Relaxed structures from a DFT study of Cl on Zr's site in free-standing monolayer ZrNCl (β)

They can include metastable forms and reference structures, such as a clean host or a free molecule. Learned potentials proposed many of the starting structures, and made any amorphous part.

A slab (Cl55N54Zr53, charge -1), relaxed in HSE06:
162
Lattice="16.2183 9.3637 0 -16.2183 9.3637 0 0 0 22" pbc="T T F"
Cl 0.036 2.162 7.377
Cl -5.414 5.158 7.527
Cl -1.825 5.248 7.476
Cl 5.427 5.207 7.548
Cl 1.823 5.25 7.498
Cl -10.769 8.288 7.531
Cl -7.186 8.323 7.532
Cl 3.61 8.349 7.54
Cl 14.312 8.269 7.548
Cl -3.61 8.363 7.523
Cl -0.007 8.388 7.517
Cl 12.536 11.411 7.504
Cl 7.229 14.525 7.538
Cl 1.828 17.618 7.548
Cl 9.067 5.258 7.602
Cl 7.251 8.323 7.58
Cl -12.591 11.422 7.559
Cl 5.407 11.439 7.56
Cl 9.022 11.401 7.591
Cl -8.984 11.459 7.552
Cl -5.392 11.494 7.569
Cl -1.812 11.515 7.574
Cl 1.782 11.489 7.57
Cl -0.046 14.61 7.615
Cl 3.581 14.552 7.578
Cl 10.965 8.403 7.747
Cl -3.6 14.639 7.656
Zr -1.666 1.062 9.087
Zr 3.584 4.149 9.348
Zr -3.593 4.155 9.291
Zr 0.008 4.195 9.278
Zr -8.989 7.272 9.339
Zr -5.398 7.285 9.33
Zr -1.804 7.309 9.307
Zr 1.797 7.3 9.33
Zr 7.192 4.153 9.377
Zr 5.391 7.274 9.362
Zr 9.007 7.283 9.434
Zr -14.39 10.392 9.417
Zr -10.813 10.376 9.36
Zr -7.205 10.414 9.359
Zr -3.607 10.431 9.36
Zr -0.004 10.436 9.361
Zr 3.594 10.415 9.364
Zr 7.205 10.392 9.382
Zr 5.414 13.511 9.367
Zr 9.01 13.505 9.361
Zr -5.401 13.558 9.415
Zr -1.808 13.564 9.412
Zr 1.79 13.564 9.414
Zr 3.623 16.619 9.372
Zr 0.016 16.759 9.382
Zr 10.823 10.421 9.491
N -0.025 0.053 9.642
Zr 12.647 7.353 9.574
N -1.771 3.119 9.666
N 1.765 3.152 9.742
N -3.6 6.238 9.744
N -0.01 6.287 9.736
N -10.761 6.211 9.79
N -7.183 6.22 9.778
N 3.589 6.241 9.779
N 7.194 6.235 9.821
N -12.563 9.286 9.782
N -8.991 9.354 9.789
N -5.399 9.372 9.789
N -1.807 9.395 9.784
N 1.788 9.382 9.792
N 5.395 9.358 9.806
N -10.822 12.474 9.798
N -7.205 12.5 9.82
N -3.606 12.513 9.843
N -0.013 12.518 9.843
N 3.599 12.49 9.82
N 7.22 12.467 9.814
N 10.814 12.456 9.829
N 10.844 6.284 9.912
N 9.012 9.361 9.864
N 1.77 15.631 9.877
N -1.82 15.666 9.925
N 12.821 9.563 10.061
N 13.616 10.336 11.068
N -3.585 4.164 11.427
N -0.082 4.183 11.407
N 3.579 4.158 11.489
N -8.965 7.273 11.486
N -5.388 7.283 11.475
N -1.815 7.301 11.455
N 1.782 7.282 11.478
N 5.372 7.269 11.506
N -10.789 10.393 11.508
N -7.2 10.402 11.506
N -3.608 10.41 11.511
N -0.006 10.415 11.511
N 3.587 10.393 11.513
N 7.173 10.397 11.532
N -14.206 10.494 11.452
N -9.035 13.508 11.521
N 5.423 13.502 11.516
N 9.023 13.514 11.511
N 3.683 16.585 11.505
N 8.96 7.256 11.557
N 10.761 10.363 11.639
N -5.423 13.524 11.561
N -1.811 13.52 11.56
N 1.82 13.517 11.56
N 0.083 16.61 11.579
N 12.578 7.311 11.711
Zr -1.86 3.041 11.787
Zr 1.746 3.07 11.917
Zr 5.36 3.097 11.948
Zr -7.183 6.238 11.934
Zr -3.583 6.238 11.903
Zr -0.03 6.214 11.899
Zr 3.563 6.217 11.935
Zr 1.784 9.348 11.947
Zr -9.006 9.353 11.949
Zr -5.403 9.355 11.943
Zr -1.804 9.362 11.94
Zr -5.396 3.121 11.975
Zr -10.762 6.23 11.953
Zr 7.155 6.217 11.972
Zr 5.371 9.346 11.961
Zr 8.941 9.348 12.02
Zr -12.625 9.367 11.98
Zr -7.235 12.47 11.972
Zr -3.618 12.472 11.995
Zr 0.013 12.485 11.992
Zr 3.615 12.471 11.972
Zr 7.211 12.478 11.97
Zr -1.819 15.558 12.033
Zr 10.758 6.22 12.053
Zr 1.923 15.611 12.051
Zr 12.478 9.309 12.439
Cl -0.62 17.708 12.683
Cl -0.195 2.094 13.524
Cl -5.379 5.216 13.728
Cl -1.828 5.214 13.681
Cl 1.74 5.196 13.718
Cl -7.167 8.307 13.747
Cl -3.597 8.313 13.736
Cl -0.025 8.313 13.734
Cl 3.629 2.103 13.79
Cl -3.636 2.287 13.788
Cl -8.972 5.195 13.76
Cl 5.366 5.193 13.761
Cl -10.69 8.292 13.759
Cl 3.562 8.306 13.756
Cl 7.106 8.308 13.787
Cl -9.001 11.427 13.766
Cl -5.409 11.419 13.777
Cl -1.808 11.425 13.779
Cl 1.793 11.417 13.779
Cl 5.391 11.424 13.777
Cl 8.965 11.47 13.802
Cl -7.261 14.521 13.803
Cl -3.62 14.527 13.833
Cl 3.68 14.49 13.793
Cl -0.007 14.557 13.823
Cl -14.049 8.158 13.865
Cl 10.47 8.247 13.919
Cl 13.521 8.752 14.623

A slab (Cl55N54Zr53, charge -2, net moment 1 μB), relaxed in HSE06:
162
Lattice="16.2183 9.3637 0 -16.2183 9.3637 0 0 0 22" pbc="T T F"
Cl 1.789 5.233 7.848
Cl -10.789 8.307 7.85
Cl -3.637 14.561 7.848
Cl 3.63 14.554 7.85
Cl -0.018 2.019 7.931
Cl -3.607 2.083 7.856
Cl 3.599 2.094 7.891
Cl -8.973 5.181 7.854
Cl -5.386 5.184 7.875
Cl -1.807 5.191 7.875
Cl 5.396 5.207 7.858
Cl 8.984 5.194 7.854
Cl -7.193 8.308 7.856
Cl -3.602 8.321 7.856
Cl -0.006 8.35 7.854
Cl 3.607 8.341 7.853
Cl 7.211 8.323 7.856
Cl 10.819 8.333 7.875
Cl 14.461 8.369 7.931
Cl -9.019 11.436 7.856
Cl -5.42 11.433 7.853
Cl 5.427 11.44 7.856
Cl 9.036 11.436 7.875
Cl -1.811 11.451 7.858
Cl 1.805 11.457 7.856
Cl -0.014 14.563 7.891
Cl -14.53 8.389 8.002
Zr -1.889 1.091 9.62
Zr 7.187 4.148 9.686
Zr -7.197 4.155 9.697
Zr -3.605 4.173 9.72
Zr -0.001 4.193 9.699
Zr 3.599 4.192 9.695
Zr -12.588 7.268 9.699
Zr -8.993 7.267 9.681
Zr -5.4 7.284 9.688
Zr -1.804 7.308 9.685
Zr 1.801 7.308 9.675
Zr 5.404 7.291 9.682
Zr 8.987 7.272 9.685
Zr 12.587 7.268 9.699
Zr -10.795 10.393 9.697
Zr -7.215 10.395 9.68
Zr -3.612 10.402 9.682
Zr 0.001 10.429 9.686
Zr 3.608 10.414 9.68
Zr 7.211 10.398 9.688
Zr 10.802 10.399 9.72
Zr -5.428 13.513 9.675
Zr -1.83 13.515 9.695
Zr 1.821 13.516 9.697
Zr 5.428 13.519 9.681
Zr 1.9 1.097 9.788
Zr 0 16.534 9.788
N -5.395 3.115 10.146
N 5.387 3.12 10.128
N 1.791 3.2 10.115
N -10.774 6.22 10.11
N -7.184 6.232 10.123
N -3.599 6.247 10.129
N 7.191 6.227 10.117
N 10.771 6.224 10.11
N -0.005 6.288 10.11
N 3.603 6.273 10.116
N -12.553 9.334 10.111
N -8.996 9.342 10.118
N -5.413 9.363 10.117
N -1.797 9.387 10.117
N 1.802 9.385 10.113
N 5.404 9.37 10.117
N 9.009 9.357 10.129
N -7.226 12.475 10.113
N -3.631 12.47 10.116
N -0.009 12.502 10.128
N 3.63 12.484 10.118
N 7.23 12.47 10.123
N -1.875 15.577 10.115
N 1.858 15.568 10.111
N -1.813 3.116 10.151
N 12.613 9.376 10.151
N -0.057 0.033 10.352
N 2.071 1.203 11.801
N -7.188 4.15 11.847
N -0.027 4.229 11.825
N 3.622 4.199 11.847
N 7.197 4.161 11.836
N -12.559 7.251 11.817
N -8.988 7.277 11.832
N -5.412 7.284 11.84
N -1.799 7.309 11.834
N 1.807 7.321 11.825
N 5.401 7.291 11.833
N 8.989 7.268 11.834
N 12.543 7.273 11.825
N -10.775 10.401 11.85
N -7.201 10.396 11.832
N -3.614 10.405 11.833
N -0.005 10.415 11.836
N 3.615 10.402 11.832
N 7.204 10.408 11.84
N -5.437 13.503 11.825
N -1.825 13.491 11.847
N 1.823 13.495 11.85
N 5.422 13.509 11.832
N -0.006 16.333 11.801
N -1.832 1.057 11.871
N -3.598 4.196 11.867
N 10.786 10.382 11.867
Cl -0.4 0.232 11.991
Zr -5.393 3.114 12.299
Zr 1.823 3.142 12.315
Zr -1.77 3.202 12.329
Zr -10.798 6.234 12.272
Zr -7.203 6.236 12.28
Zr 7.19 6.235 12.274
Zr -3.602 6.272 12.285
Zr 0.008 6.284 12.27
Zr 3.6 6.262 12.279
Zr 8.986 9.347 12.285
Zr 12.56 9.295 12.329
Zr -12.6 9.358 12.314
Zr -9.002 9.354 12.282
Zr -5.407 9.363 12.275
Zr -1.804 9.383 12.274
Zr 1.803 9.387 12.271
Zr 5.406 9.365 12.275
Zr -10.824 12.476 12.282
Zr -7.228 12.472 12.271
Zr -3.623 12.479 12.279
Zr 0.002 12.5 12.282
Zr 3.617 12.482 12.282
Zr 7.217 12.484 12.28
Zr -5.438 15.578 12.27
Zr -1.809 15.577 12.315
Zr 1.814 15.597 12.314
Cl -3.612 2.086 14.102
Cl -0.008 2.361 14.143
Cl -8.989 5.19 14.1
Cl -5.407 5.209 14.108
Cl 5.417 5.227 14.1
Cl 8.99 5.191 14.093
Cl -1.82 5.278 14.105
Cl 1.817 5.287 14.098
Cl -14.266 8.236 14.064
Cl 14.17 8.19 14.143
Cl -10.744 8.304 14.104
Cl -7.192 8.319 14.1
Cl -3.609 8.337 14.102
Cl 0 8.347 14.093
Cl 3.609 8.34 14.095
Cl 7.194 8.321 14.102
Cl 10.737 8.301 14.105
Cl -8.986 11.447 14.103
Cl -5.418 11.432 14.095
Cl -1.818 11.423 14.1
Cl 1.812 11.422 14.103
Cl 5.418 11.433 14.1
Cl 9.004 11.442 14.108
Cl -3.67 14.511 14.098
Cl 3.655 14.516 14.104
Cl 3.675 2.136 14.152
Cl -0.012 14.477 14.152

A slab (Cl55N54Zr53, charge +2, net moment 1 μB), relaxed in r2SCAN+rVV10:
162
Lattice="16.2167 9.3627 0 -16.2167 9.3627 0 0 0 22" pbc="T T F"
Cl 0.087 2.263 7.681
Cl 14.267 8.238 7.815
Cl 1.909 17.618 7.831
Cl -5.402 5.176 7.94
Cl -1.802 5.232 7.904
Cl 1.835 5.191 7.949
Cl 0.005 8.358 7.95
Cl -12.575 11.433 7.924
Cl 12.51 11.441 7.856
Cl 7.23 14.541 7.949
Cl 5.407 5.184 7.982
Cl 9.04 5.232 7.991
Cl -10.799 8.321 7.965
Cl -7.192 8.333 7.957
Cl 3.602 8.318 7.968
Cl 7.233 8.31 7.983
Cl -3.598 8.354 7.952
Cl -9.008 11.449 7.98
Cl 5.401 11.432 7.967
Cl 9.027 11.406 7.982
Cl -5.385 11.485 7.981
Cl -1.797 11.51 7.992
Cl 1.787 11.482 7.984
Cl -3.569 14.627 8.034
Cl -0.019 14.593 7.971
Cl 3.595 14.563 7.975
Cl 10.953 8.406 8.104
Zr -1.646 1.114 9.258
Zr -14.423 10.345 9.582
Zr 0.035 16.744 9.621
Zr -3.594 4.175 9.68
Zr 0.028 4.184 9.671
Zr -12.587 7.271 9.736
Zr -8.986 7.276 9.738
Zr -5.392 7.297 9.733
Zr -1.795 7.311 9.714
Zr 1.805 7.296 9.74
Zr 5.415 13.512 9.747
Zr 9.007 13.521 9.742
N -0.034 0.07 9.762
Zr 3.587 4.122 9.765
Zr 5.386 7.262 9.766
Zr 8.995 7.269 9.79
Zr -10.818 10.384 9.769
Zr -7.205 10.407 9.76
Zr -3.591 10.437 9.763
Zr 0 10.439 9.761
Zr 3.589 10.412 9.761
Zr 7.181 10.39 9.759
Zr 10.766 10.431 9.813
Zr -9.023 13.51 9.771
Zr -5.404 13.523 9.779
Zr -1.78 13.581 9.811
Zr 1.803 13.564 9.786
Zr -3.573 16.629 9.823
N -1.758 3.103 10.082
N 1.777 3.001 10.204
N -10.775 6.223 10.194
N -7.179 6.229 10.195
N -3.59 6.23 10.17
N 0.001 6.25 10.165
N 3.587 6.206 10.216
N 7.202 6.231 10.232
N 5.386 9.347 10.221
N -12.648 9.358 10.225
N -9.006 9.359 10.215
N -5.39 9.379 10.212
N -1.796 9.39 10.206
N 1.789 9.375 10.215
N 9.004 9.365 10.237
N -10.833 12.464 10.229
N -7.21 12.491 10.23
N -3.576 12.53 10.249
N -0.005 12.533 10.249
N 3.596 12.498 10.225
N 7.225 12.466 10.211
N 10.823 12.457 10.214
N -5.376 15.617 10.245
N 1.772 15.667 10.238
N -1.733 15.722 10.292
N 12.901 9.561 10.409
N 13.749 10.201 11.276
N -3.564 4.138 11.847
N -0.031 4.163 11.822
N -7.178 4.145 11.911
N 3.519 4.104 11.918
N -12.533 7.24 11.889
N -8.966 7.266 11.902
N -5.376 7.285 11.898
N -1.799 7.301 11.878
N 1.787 7.285 11.904
N 5.374 7.256 11.928
N 8.99 7.265 11.943
N -14.63 10.099 11.872
N -10.83 10.367 11.934
N -7.202 10.398 11.926
N -3.592 10.436 11.928
N -0.002 10.447 11.927
N 3.59 10.407 11.928
N 7.181 10.386 11.929
N -9.045 13.5 11.934
N -5.421 13.519 11.944
N 5.433 13.502 11.911
N 1.816 13.575 11.947
N 0.139 17.006 11.891
N 12.571 7.305 11.954
N 10.785 10.356 11.958
N -1.794 13.638 11.966
Zr -1.812 3.109 12.219
Zr 1.695 3.051 12.337
Zr -3.579 6.251 12.337
Zr -0.012 6.251 12.336
Zr -5.4 3.123 12.376
Zr -10.746 6.21 12.371
Zr -7.173 6.239 12.364
Zr 3.562 6.208 12.374
Zr 7.165 6.213 12.396
Zr -12.604 9.269 12.412
Zr -8.999 9.346 12.381
Zr 5.368 9.345 12.389
Zr 8.936 9.344 12.409
Zr -5.389 9.371 12.378
Zr -1.795 9.386 12.373
Zr 1.787 9.373 12.382
Zr -10.857 12.449 12.385
Zr -7.231 12.465 12.398
Zr -3.59 12.514 12.407
Zr 0.01 12.533 12.404
Zr 3.612 12.489 12.389
Zr 7.215 12.471 12.381
Zr -5.452 15.56 12.415
Zr -1.786 15.724 12.431
Zr 1.891 15.662 12.419
Cl -15.988 9.242 12.472
Zr 12.415 9.253 12.669
Cl -0.167 2.204 14.046
Cl 3.468 2.005 14.106
Cl -3.517 2.075 14.13
Cl -5.345 5.17 14.138
Cl -1.811 5.167 14.075
Cl 1.732 5.152 14.118
Cl -3.582 8.315 14.15
Cl 0.016 14.723 14.141
Cl -8.961 5.181 14.161
Cl 5.345 5.159 14.168
Cl -10.725 8.288 14.158
Cl -7.171 8.303 14.16
Cl -0.016 8.318 14.151
Cl 3.569 8.304 14.168
Cl 7.165 8.302 14.185
Cl 14.238 8.323 14.246
Cl -9.036 11.422 14.175
Cl -5.402 11.447 14.178
Cl 5.41 11.431 14.172
Cl 9.026 11.436 14.176
Cl -1.792 11.493 14.177
Cl 1.795 11.472 14.177
Cl -7.24 14.543 14.19
Cl 3.675 14.519 14.162
Cl -3.611 14.607 14.184
Cl -14.013 8.101 14.319
Cl 10.671 8.273 14.307

A slab (Cl55N54Zr53, charge +2, net moment 1 μB), relaxed in rev-vdW-DF2:
162
Lattice="16.242 9.3773 0 -16.242 9.3773 0 0 0 22" pbc="T T F"
Cl 0.089 2.265 7.677
Cl 14.289 8.255 7.815
Cl 1.91 17.645 7.831
Cl -5.414 5.185 7.937
Cl -1.806 5.242 7.9
Cl 1.839 5.2 7.946
Cl 0.005 8.371 7.949
Cl -12.591 11.451 7.923
Cl 12.526 11.455 7.856
Cl 7.239 14.564 7.948
Cl 5.417 5.193 7.982
Cl 9.055 5.241 7.991
Cl -10.817 8.334 7.965
Cl -7.205 8.347 7.956
Cl 3.608 8.331 7.968
Cl 7.245 8.323 7.983
Cl -3.605 8.368 7.95
Cl 5.409 11.45 7.967
Cl 9.039 11.423 7.982
Cl -9.021 11.468 7.979
Cl -5.394 11.504 7.98
Cl -1.8 11.528 7.991
Cl 1.789 11.5 7.984
Cl -0.018 14.613 7.969
Cl 3.6 14.586 7.974
Cl -3.575 14.652 8.033
Cl 10.972 8.421 8.103
Zr -1.645 1.117 9.259
Zr -14.444 10.36 9.585
Zr 0.036 16.767 9.623
Zr -3.602 4.182 9.678
Zr 0.028 4.19 9.67
Zr -12.608 7.283 9.738
Zr -9.001 7.288 9.74
Zr -5.401 7.31 9.734
Zr -1.798 7.322 9.714
Zr 1.808 7.306 9.741
Zr 5.422 13.533 9.749
Zr 9.019 13.543 9.744
N -0.032 0.068 9.771
Zr 3.592 4.128 9.766
Zr 5.395 7.273 9.768
Zr 9.01 7.281 9.793
Zr -10.834 10.4 9.772
Zr -7.215 10.425 9.762
Zr 3.595 10.427 9.763
Zr 7.192 10.407 9.761
Zr 10.784 10.447 9.817
Zr -3.597 10.454 9.765
Zr 0 10.455 9.763
Zr -9.037 13.532 9.773
Zr -5.411 13.546 9.782
Zr -1.783 13.603 9.812
Zr 1.805 13.584 9.788
Zr -3.577 16.662 9.826
N -1.765 3.11 10.073
N 1.78 3.008 10.201
N -10.793 6.233 10.194
N -7.191 6.239 10.195
N -3.597 6.241 10.168
N 3.593 6.216 10.215
N 7.214 6.242 10.233
N 0 6.258 10.164
N -12.668 9.372 10.227
N -9.02 9.375 10.215
N -5.399 9.394 10.212
N -1.799 9.403 10.205
N 1.791 9.388 10.215
N 5.395 9.361 10.221
N 9.018 9.38 10.238
N -10.849 12.484 10.229
N -7.22 12.512 10.23
N 3.6 12.516 10.225
N 7.235 12.486 10.212
N 10.838 12.479 10.214
N -3.581 12.55 10.249
N -0.005 12.552 10.249
N -5.383 15.644 10.246
N 1.775 15.691 10.24
N -1.736 15.745 10.29
N 12.924 9.585 10.421
N 13.779 10.233 11.288
N -3.573 4.145 11.849
N -0.035 4.165 11.824
N 3.524 4.109 11.922
N -7.191 4.152 11.916
N -12.553 7.251 11.895
N -8.981 7.279 11.907
N -5.385 7.297 11.902
N -1.802 7.311 11.882
N 1.788 7.294 11.909
N 5.382 7.266 11.934
N 9.005 7.277 11.949
N -14.651 10.127 11.875
N -10.847 10.384 11.94
N -7.213 10.416 11.931
N 3.594 10.422 11.933
N 7.191 10.403 11.935
N -3.598 10.453 11.933
N -0.002 10.462 11.932
N -9.058 13.521 11.94
N -5.428 13.543 11.95
N 5.44 13.523 11.916
N 0.131 17.021 11.896
N 12.593 7.321 11.959
N 10.801 10.375 11.965
N 1.818 13.595 11.953
N -1.796 13.659 11.972
Zr -1.823 3.102 12.215
Zr 1.696 3.053 12.337
Zr -3.585 6.259 12.339
Zr -0.014 6.255 12.338
Zr -5.41 3.129 12.38
Zr -10.764 6.22 12.375
Zr -7.185 6.25 12.367
Zr 3.567 6.216 12.376
Zr 7.177 6.223 12.4
Zr -12.624 9.285 12.415
Zr -9.013 9.362 12.385
Zr -5.397 9.386 12.381
Zr -1.798 9.399 12.376
Zr 1.788 9.385 12.385
Zr 5.376 9.358 12.393
Zr 8.951 9.359 12.414
Zr -10.874 12.47 12.389
Zr -7.242 12.486 12.401
Zr -3.595 12.534 12.41
Zr 3.617 12.508 12.393
Zr 7.226 12.491 12.385
Zr 0.009 12.552 12.408
Zr -5.457 15.588 12.418
Zr -1.786 15.749 12.433
Zr 1.892 15.684 12.422
Cl -16.025 9.26 12.49
Zr 12.437 9.273 12.676
Cl -0.172 2.201 14.05
Cl 3.474 2.009 14.113
Cl -3.527 2.083 14.143
Cl -5.354 5.179 14.144
Cl -1.815 5.169 14.078
Cl 1.732 5.156 14.122
Cl 0.017 14.743 14.15
Cl -8.976 5.19 14.168
Cl 5.353 5.167 14.175
Cl 8.992 5.19 14.196
Cl -10.744 8.302 14.164
Cl -7.183 8.317 14.166
Cl -3.588 8.327 14.155
Cl -0.018 8.328 14.156
Cl 3.574 8.315 14.174
Cl 7.176 8.315 14.192
Cl -9.05 11.44 14.181
Cl 5.418 11.449 14.179
Cl -5.41 11.467 14.184
Cl -1.795 11.509 14.183
Cl 1.797 11.488 14.183
Cl 9.039 11.455 14.183
Cl 3.679 14.543 14.169
Cl -3.614 14.633 14.189
Cl -14.038 8.115 14.323
Cl 10.689 8.287 14.316
Cl 14.263 8.338 14.258

A slab (Cl55N54Zr53, charge +1), relaxed in rev-vdW-DF2:
162
Lattice="16.242 9.3773 0 -16.242 9.3773 0 0 0 22" pbc="T T F"
Cl 0.088 2.231 7.674
Cl 14.297 8.26 7.8
Cl 12.531 11.468 7.809
Cl 1.908 17.642 7.819
Cl -5.422 5.199 7.902
Cl 1.843 5.197 7.918
Cl -1.805 5.26 7.857
Cl -10.815 8.333 7.945
Cl 3.606 8.331 7.946
Cl -7.204 8.354 7.934
Cl -3.606 8.378 7.925
Cl 0.005 8.377 7.924
Cl -12.584 11.443 7.901
Cl 5.403 11.449 7.947
Cl 7.233 14.568 7.925
Cl 5.42 5.19 7.959
Cl 9.059 5.243 7.975
Cl 7.238 8.32 7.961
Cl 9.022 11.43 7.951
Cl -9.014 11.471 7.959
Cl -5.39 11.514 7.965
Cl -1.799 11.535 7.974
Cl 1.788 11.501 7.966
Cl -0.013 14.618 7.958
Cl 3.599 14.586 7.957
Cl -3.57 14.66 8.025
Cl 10.955 8.412 8.071
Zr -1.703 1.092 9.307
Zr -3.604 4.179 9.636
Zr 0.024 4.174 9.641
Zr -14.46 10.356 9.57
Zr 0.033 16.779 9.628
Zr 3.591 4.122 9.748
Zr -12.608 7.284 9.731
Zr -8.998 7.29 9.725
Zr -5.399 7.31 9.715
Zr -1.799 7.318 9.69
Zr 1.802 7.298 9.724
Zr -7.211 10.433 9.748
Zr 3.595 10.423 9.749
Zr 7.203 10.402 9.746
Zr -0.002 10.457 9.749
Zr 5.422 13.53 9.736
Zr 9.019 13.539 9.722
N -0.041 0.069 9.778
Zr 5.396 7.271 9.752
Zr 9.018 7.288 9.783
Zr 12.678 7.336 9.835
Zr -10.836 10.4 9.756
Zr -3.595 10.461 9.751
Zr 10.811 10.45 9.799
Zr -9.033 13.535 9.761
Zr -5.401 13.569 9.776
Zr -1.784 13.62 9.806
Zr 1.804 13.587 9.779
N -1.77 3.122 10.006
N -3.598 6.24 10.138
N -0.005 6.251 10.134
N 1.788 3.001 10.172
N -10.79 6.232 10.178
N -7.189 6.242 10.171
N 3.591 6.213 10.192
N 7.212 6.241 10.216
N 10.863 6.287 10.242
N -12.665 9.37 10.211
N -9.016 9.378 10.196
N -5.396 9.397 10.191
N -1.799 9.404 10.183
N 1.789 9.384 10.195
N 5.395 9.359 10.202
N 9.02 9.373 10.221
N -10.846 12.483 10.21
N -7.213 12.52 10.215
N 3.599 12.513 10.21
N 7.231 12.485 10.191
N 10.834 12.494 10.183
N -3.578 12.557 10.237
N -0.006 12.555 10.235
N 1.781 15.69 10.233
N -1.727 15.757 10.286
N 12.826 9.578 10.352
N 13.75 10.283 11.344
N -3.572 4.135 11.813
N -0.047 4.137 11.788
N 3.523 4.107 11.901
N -12.548 7.251 11.887
N -8.977 7.281 11.89
N -5.38 7.295 11.88
N -1.804 7.306 11.855
N 1.779 7.283 11.888
N 5.377 7.264 11.917
N 8.998 7.274 11.941
N -14.638 10.13 11.867
N -10.843 10.384 11.924
N -7.208 10.419 11.915
N 3.592 10.416 11.917
N 7.19 10.403 11.918
N -3.595 10.454 11.917
N -0.003 10.46 11.916
N -9.058 13.52 11.926
N 5.438 13.522 11.902
N 9.044 13.531 11.894
N -5.423 13.552 11.941
N 1.82 13.592 11.943
N 0.143 17.018 11.903
N 12.609 7.321 11.968
N 10.783 10.39 11.957
N -1.794 13.663 11.964
Zr -1.876 3.01 12.144
Zr 1.677 3.045 12.309
Zr -7.18 6.246 12.342
Zr -3.579 6.242 12.311
Zr -0.028 6.221 12.306
Zr 10.832 12.497 12.348
Zr -10.76 6.219 12.358
Zr 3.56 6.209 12.351
Zr 7.178 6.225 12.382
Zr 10.793 6.23 12.41
Zr -12.622 9.289 12.399
Zr -9.008 9.364 12.364
Zr -5.392 9.384 12.359
Zr -1.798 9.392 12.353
Zr 1.784 9.374 12.363
Zr 5.379 9.355 12.372
Zr 8.963 9.361 12.397
Zr -10.878 12.471 12.369
Zr -7.236 12.493 12.383
Zr -3.592 12.542 12.395
Zr 3.617 12.503 12.376
Zr 7.228 12.488 12.364
Zr 0.007 12.553 12.392
Zr 1.895 15.683 12.414
Zr -1.782 15.766 12.43
Cl -16.011 9.259 12.495
Zr 12.487 9.308 12.645
Cl -0.183 2.205 14.03
Cl 3.483 2.012 14.102
Cl 1.725 5.149 14.101
Cl -5.354 5.18 14.12
Cl -1.821 5.175 14.056
Cl -7.177 8.317 14.149
Cl -3.586 8.324 14.135
Cl -0.021 8.32 14.135
Cl 0.026 14.729 14.148
Cl -3.548 2.092 14.157
Cl -8.975 5.194 14.154
Cl 5.348 5.165 14.161
Cl -10.731 8.304 14.151
Cl 3.567 8.309 14.157
Cl 7.164 8.315 14.18
Cl -9.046 11.439 14.167
Cl 5.413 11.446 14.166
Cl -5.407 11.464 14.171
Cl -1.793 11.503 14.171
Cl 1.796 11.479 14.171
Cl 9.022 11.466 14.174
Cl 3.685 14.535 14.16
Cl -7.255 14.563 14.187
Cl -3.613 14.621 14.189
Cl -14.015 8.107 14.326
Cl 10.675 8.284 14.297
Cl 14.267 8.324 14.277
